Relaxed crystal structures

Sc9B (R-3m), relaxed in r2SCAN:
{"group": "R-3m", "cell": {"a": 3.303, "c": 73.653}, "sites": [["Sc", "3a", 0, 0, 0], ["Sc", "6c", 0, 0, 0.0726], ["Sc", "6c", 0, 0, 0.147], ["Sc", "6c", 0, 0, 0.3695], ["Sc", "6c", 0, 0, 0.4416], ["B", "3b", 0, 0, 0.5]]}

Sc9B (R-3m), relaxed in r2SCAN:
{"group": "R-3m", "cell": {"a": 3.258, "c": 147.214}, "sites": [["Sc", "6c", 0, 0, 0.0116], ["Sc", "6c", 0, 0, 0.3028], ["Sc", "6c", 0, 0, 0.0486], ["Sc", "6c", 0, 0, 0.2665], ["Sc", "6c", 0, 0, 0.0849], ["Sc", "6c", 0, 0, 0.2303], ["Sc", "6c", 0, 0, 0.1212], ["Sc", "6c", 0, 0, 0.1939], ["Sc", "6c", 0, 0, 0.1576], ["B", "6c", 0, 0, 0.3331]]}

Sc9B (P6322), relaxed in r2SCAN:
{"group": "P6_322", "cell": {"a": 5.747, "c": 16.505}, "sites": [["Sc", "6g", 0.3323, 0, 0], ["Sc", "12i", 0.6639, -0.0029, 0.1667], ["B", "2c", "1/3", "2/3", 0.25]]}

Sc9B (C2/m), relaxed in r2SCAN:
{"group": "C2/m", "cell": {"a": 12.256, "b": 3.256, "c": 24.058, "beta": 108.84}, "sites": [["Sc", "4i", 0.9159, 0, 0.0688], ["Sc", "4i", 0.5971, 0, 0.1804], ["Sc", "4i", 0.2757, 0, 0.289], ["Sc", "4i", 0.9577, 0, 0.399], ["Sc", "4i", 0.6339, 0, 0.0511], ["Sc", "4i", 0.3146, 0, 0.1589], ["Sc", "4i", 0.9953, 0, 0.2707], ["Sc", "4i", 0.6779, 0, 0.3809], ["Sc", "4i", 0.3604, 0, 0.4911], ["B", "4i", 0.2601, 0, 0.019]]}

Sc9B (P-6m2), relaxed in r2SCAN:
{"group": "P-6m2", "cell": {"a": 3.258, "c": 98.036}, "sites": [["Sc", "1a", 0, 0, 0], ["Sc", "2g", 0, 0, 0.0352], ["Sc", "2h", "1/3", "2/3", 0.0638], ["Sc", "2g", 0, 0, 0.0908], ["Sc", "2h", "1/3", "2/3", 0.1182], ["Sc", "2g", 0, 0, 0.1454], ["Sc", "2h", "1/3", "2/3", 0.1726], ["Sc", "2g", 0, 0, 0.1999], ["Sc", "2h", "1/3", "2/3", 0.2272], ["Sc", "2g", 0, 0, 0.2545], ["Sc", "2h", "1/3", "2/3", 0.2818], ["Sc", "2g", 0, 0, 0.309], ["Sc", "2h", "1/3", "2/3", 0.3363], ["Sc", "2g", 0, 0, 0.3636], ["Sc", "2h", "1/3", "2/3", 0.3909], ["Sc", "2g", 0, 0, 0.4182], ["Sc", "2h", "1/3", "2/3", 0.4454], ["Sc", "2g", 0, 0, 0.4727], ["Sc", "1d", "1/3", "2/3", 0.5], ["B", "2h", "1/3", "2/3", 0.0181], ["B", "2i", "2/3", "1/3", 0.0178]]}

Sc9B (P-3m1), relaxed in r2SCAN:
{"group": "P-3m1", "cell": {"a": 3.26, "c": 49.135}, "sites": [["Sc", "2c", 0, 0, 0.0347], ["Sc", "2d", "1/3", "2/3", 0.0921], ["Sc", "2d", "1/3", "2/3", 0.8538], ["Sc", "2d", "1/3", "2/3", 0.2011], ["Sc", "2d", "1/3", "2/3", 0.7448], ["Sc", "2d", "1/3", "2/3", 0.3095], ["Sc", "2d", "1/3", "2/3", 0.6361], ["Sc", "2d", "1/3", "2/3", 0.4183], ["Sc", "2d", "1/3", "2/3", 0.5272], ["B", "2d", "1/3", "2/3", 0.0006]]}
